Relaxed structures: F-43m NiMnSb(110) on Imma Zn2SnO4(010) [spinel (110)]

2 cells of NiMnSb(110) on 1 of Zn2SnO4(010), with [001] along [100]; the film is strained by +4.4% and +2.0% in the plane and −3.5% along its normal. The learned potential PET-MAD placed the film on the substrate, for up to three pairs of terminations. DFT then relaxed up to 6 Å on each side of the interface, with the rest of the substrate held and the rest of the film rigid, and the same atoms of each slab alone.

The interface (12 Mn, 12 Ni, 64 O, 12 Sb, 16 Sn and 32 Zn atoms), relaxed in r2SCAN+rVV10:
148
Lattice="5.9844 0 0 0 8.6596 0 0 0 50.4" pbc="T T F"
O 1.538 4.571 7.442
O 4.448 4.571 7.44
O 1.453 8.418 7.441
O 4.529 8.416 7.442
Zn 1.496 6.496 7.679
Zn 4.489 6.494 7.677
Zn 2.992 0.754 7.872
Zn 0.001 3.574 7.872
Sn 0 0.033 8.832
Sn 2.994 4.294 8.832
O 5.983 2.065 9.018
O 2.991 2.263 9.018
O 2.993 6.356 8.991
O 0.001 6.633 8.991
O 1.391 0.06 10.479
O 4.593 0.06 10.478
Zn 1.496 2.165 10.532
Zn 4.488 2.165 10.532
O 1.601 4.268 10.478
O 4.385 4.269 10.48
Zn 0 5.482 10.566
Zn 2.993 7.506 10.565
Sn 0 0 12.038
O 5.983 2.042 11.958
O 2.991 2.287 11.959
Sn 2.992 4.33 12.038
O 2.992 6.368 12.144
O 0 6.622 12.144
Zn 2.992 1.222 13.597
Zn 0 3.108 13.597
O 1.593 4.335 13.597
O 4.391 4.335 13.597
Zn 1.496 6.495 13.597
Zn 4.488 6.495 13.597
O 1.399 8.654 13.597
O 4.585 8.654 13.597
O 2.992 6.368 15.05
O 0 6.622 15.05
Sn 0 0 15.156
Sn 2.992 4.33 15.156
O 0 2.038 15.261
O 2.992 2.292 15.261
O 1.399 0.006 16.715
O 4.585 0.006 16.715
Zn 1.496 2.165 16.715
Zn 4.488 2.165 16.715
O 1.593 4.324 16.715
O 4.391 4.324 16.715
Zn 0 5.552 16.715
Zn 2.992 7.438 16.715
O 0 2.038 18.168
O 2.992 2.292 18.168
Sn 0 0 18.274
Sn 2.992 4.33 18.274
O 2.992 6.368 18.38
O 0 6.622 18.38
Zn 2.992 1.222 19.833
Zn 0 3.108 19.833
O 1.593 4.335 19.833
O 4.391 4.335 19.833
Zn 1.496 6.495 19.833
Zn 4.488 6.495 19.833
O 1.399 8.654 19.833
O 4.585 8.654 19.833
O 2.992 6.368 21.287
O 0 6.622 21.287
Sn 0 0 21.392
Sn 2.992 4.33 21.392
O 0 2.038 21.497
O 2.992 2.292 21.497
O 1.399 0.006 22.951
O 4.585 0.006 22.951
Zn 1.496 2.165 22.951
Zn 4.488 2.165 22.951
O 1.593 4.324 22.951
O 4.391 4.324 22.951
Zn 0 5.552 22.951
Zn 2.992 7.438 22.951
O 0 2.038 24.404
O 2.992 2.292 24.404
Sn 0 0 24.51
Sn 2.992 4.33 24.51
O 2.992 6.368 24.615
O 0 6.622 24.615
O 1.398 0.003 26.06
O 4.584 0.007 26.068
Zn 2.99 1.233 26.065
Zn 5.979 3.109 26.067
O 1.586 4.338 26.057
O 4.386 4.333 26.075
Zn 1.491 6.496 26.064
Zn 4.488 6.495 26.055
O 2.994 6.365 27.484
O 5.971 6.643 27.509
Sn 0.003 0.03 27.608
Sn 2.973 4.324 27.619
O 2.989 2.289 27.73
O 5.972 2.066 27.753
O 1.442 0.025 29.115
O 1.53 4.334 29.124
Zn 5.886 5.475 29.093
Zn 3.068 7.515 29.072
O 4.676 0.016 29.222
Zn 1.499 2.18 29.191
Zn 4.466 2.183 29.231
O 4.271 4.344 29.244
O 5.944 2.023 30.645
O 2.994 2.29 30.607
O 3.016 6.587 30.745
Sn 0.157 8.521 30.712
Sn 2.796 4.51 30.762
O 5.877 6.467 30.778
Mn 3.052 2.107 32.544
Sb 0.24 2.31 32.736
Mn 3.051 6.661 32.67
Sb 0.246 6.326 32.836
Ni 1.663 4.325 32.933
Ni 1.321 8.657 32.89
Sb 3.057 0.044 34.716
Ni 4.567 2.18 34.664
Ni 4.566 6.529 34.716
Mn 0.033 4.331 34.841
Sb 3.166 4.354 34.85
Mn 5.918 0.028 34.866
Ni 1.561 0.04 36.793
Sb 0.1 2.202 36.791
Mn 3.054 2.194 36.792
Ni 1.567 4.364 36.819
Sb 0.109 6.525 36.802
Mn 3.05 6.541 36.797
Mn 0.08 0.039 38.838
Sb 3.073 0.039 38.838
Ni 4.569 2.204 38.838
Mn 0.08 4.368 38.838
Sb 3.073 4.368 38.838
Ni 4.569 6.533 38.838
Ni 1.577 0.039 40.839
Sb 0.08 2.204 40.839
Mn 3.073 2.204 40.839
Ni 1.577 4.368 40.839
Sb 0.08 6.533 40.839
Mn 3.073 6.533 40.839
Mn 0.08 0.039 42.84
Sb 3.073 0.039 42.84
Ni 4.569 2.204 42.84
Mn 0.08 4.368 42.84
Sb 3.073 4.368 42.84
Ni 4.569 6.533 42.84

The strained slab of F-43m NiMnSb(110) alone (12 Mn, 12 Ni and 12 Sb atoms), relaxed in r2SCAN+rVV10:
36
Lattice="5.9844 0 0 0 8.6596 0 0 0 23.04" pbc="T T F"
Sb 0.008 2.353 6.349
Sb 0.008 6.683 6.349
Ni 1.418 0.188 6.569
Mn 2.863 2.353 6.557
Ni 1.418 4.518 6.569
Mn 2.863 6.683 6.557
Sb 3.036 0.188 8.457
Mn 5.926 0.188 8.451
Ni 4.486 2.353 8.46
Sb 3.036 4.517 8.457
Mn 5.926 4.517 8.451
Ni 4.486 6.682 8.46
Ni 1.488 0.187 10.483
Sb 0.03 2.351 10.495
Mn 2.954 2.351 10.481
Ni 1.488 4.516 10.483
Sb 0.03 6.681 10.495
Mn 2.954 6.681 10.481
Sb 2.982 0.185 12.521
Mn 5.974 0.185 12.521
Ni 4.478 2.35 12.521
Sb 2.982 4.515 12.521
Mn 5.974 4.515 12.521
Ni 4.478 6.68 12.521
Ni 1.486 0.185 14.522
Mn 2.982 2.35 14.522
Sb 5.974 2.35 14.522
Ni 1.486 4.515 14.522
Mn 2.982 6.68 14.522
Sb 5.974 6.68 14.522
Sb 2.982 0.185 16.523
Mn 5.974 0.185 16.523
Ni 4.478 2.35 16.523
Sb 2.982 4.515 16.523
Mn 5.974 4.515 16.523
Ni 4.478 6.68 16.523

The interface (12 Mn, 12 Ni, 64 O, 12 Sb, 16 Sn and 32 Zn atoms), relaxed in r2SCAN+rVV10:
148
Lattice="5.9844 0 0 0 8.6596 0 0 0 50.4" pbc="T T F"
O 0.005 2.157 7.402
O 2.995 2.173 7.398
O 2.994 6.004 7.492
O 0.005 6.984 7.495
Sn 0.003 0.271 7.64
Sn 2.993 4.059 7.638
Zn 1.502 6.497 8.878
Zn 4.493 6.492 8.877
O 1.439 0.024 9.116
O 4.549 0.022 9.113
Zn 2.995 1.258 9.131
Zn 0.001 3.07 9.135
O 1.557 4.306 9.114
O 4.429 4.306 9.115
O 2.991 6.412 10.431
O 5.983 6.577 10.431
Sn 2.993 4.396 10.655
Sn 0 8.593 10.654
O 0 1.984 10.769
O 2.993 2.345 10.766
Zn 1.499 2.163 12.184
Zn 4.491 2.166 12.185
O 1.59 4.351 12.195
O 4.395 4.352 12.195
Zn 0.001 5.582 12.154
Zn 2.993 7.408 12.155
O 1.402 8.638 12.195
O 4.583 8.639 12.194
O 0 2.038 13.637
O 2.992 2.292 13.637
Sn 0 0 13.743
Sn 2.992 4.33 13.743
O 2.992 6.368 13.848
O 0 6.622 13.848
Zn 2.992 1.222 15.302
Zn 0 3.108 15.302
O 1.593 4.335 15.302
O 4.391 4.335 15.302
Zn 1.496 6.495 15.302
Zn 4.488 6.495 15.302
O 1.399 8.654 15.302
O 4.585 8.654 15.302
O 2.992 6.368 16.755
O 0 6.622 16.755
Sn 0 0 16.861
Sn 2.992 4.33 16.861
O 0 2.038 16.966
O 2.992 2.292 16.966
O 1.399 0.006 18.42
O 4.585 0.006 18.42
Zn 1.496 2.165 18.42
Zn 4.488 2.165 18.42
O 1.593 4.324 18.42
O 4.391 4.324 18.42
Zn 0 5.552 18.42
Zn 2.992 7.438 18.42
O 0 2.038 19.873
O 2.992 2.292 19.873
Sn 0 0 19.979
Sn 2.992 4.33 19.979
O 2.992 6.368 20.084
O 0 6.622 20.084
Zn 2.992 1.222 21.538
Zn 0 3.108 21.538
O 1.593 4.335 21.538
O 4.391 4.335 21.538
Zn 1.496 6.495 21.538
Zn 4.488 6.495 21.538
O 1.399 8.654 21.538
O 4.585 8.654 21.538
O 2.992 6.368 22.991
O 0 6.622 22.991
Sn 0 0 23.097
Sn 2.992 4.33 23.097
O 0 2.038 23.202
O 2.992 2.292 23.202
O 1.399 0.006 24.656
O 4.585 0.006 24.656
Zn 1.496 2.165 24.656
Zn 4.488 2.165 24.656
O 1.593 4.324 24.656
O 4.391 4.324 24.656
Zn 0 5.552 24.656
Zn 2.992 7.438 24.656
O 5.982 2.048 26.123
O 2.994 2.278 26.098
Sn 0 0.017 26.217
Sn 2.992 4.303 26.222
O 2.994 6.347 26.292
O 0.002 6.637 26.283
Zn 2.989 1.19 27.741
Zn 1.513 6.51 27.69
Zn 4.475 6.508 27.687
O 1.379 0.015 27.774
O 4.59 0.002 27.778
Zn 0.002 3.073 27.808
O 1.599 4.304 27.785
O 4.404 4.321 27.781
O 2.988 6.322 29.143
O 0.005 6.646 29.071
O 3.039 2.271 29.397
Sn 3.016 4.307 29.369
Sn 5.966 8.656 29.383
O 5.947 2.043 29.567
Zn 0.017 5.257 30.277
O 1.472 0.019 30.75
O 1.499 4.207 30.749
Zn 2.975 7.386 30.724
Zn 1.611 2.082 30.831
O 4.449 4.367 30.844
O 4.562 8.553 30.849
Zn 4.383 2.072 30.929
Mn 4.545 0.022 32.846
Mn 4.501 4.22 32.835
Ni 3.007 2.125 33
Sb 1.734 4.309 33.024
Sb 1.701 8.645 33.04
Ni 2.964 6.494 33.083
Sb 4.586 2.134 34.949
Ni 0.06 4.286 34.894
Sb 4.608 6.462 34.925
Ni 0.064 8.639 34.914
Mn 1.491 2.144 35.011
Mn 1.461 6.467 35.033
Ni 3.059 2.138 36.985
Sb 1.597 4.299 36.978
Mn 4.535 4.303 36.973
Ni 3.058 6.466 36.974
Sb 1.6 8.636 36.985
Mn 4.535 8.629 36.978
Mn 1.571 2.138 39.015
Sb 4.563 2.138 39.015
Ni 0.075 4.303 39.015
Mn 1.571 6.468 39.015
Sb 4.563 6.468 39.015
Ni 0.075 8.633 39.015
Ni 3.067 2.138 41.016
Sb 1.571 4.303 41.016
Mn 4.563 4.303 41.016
Ni 3.067 6.468 41.016
Sb 1.571 8.633 41.016
Mn 4.563 8.633 41.016
Mn 1.571 2.138 43.018
Sb 4.563 2.138 43.018
Ni 0.075 4.303 43.018
Mn 1.571 6.468 43.018
Sb 4.563 6.468 43.018
Ni 0.075 8.633 43.018
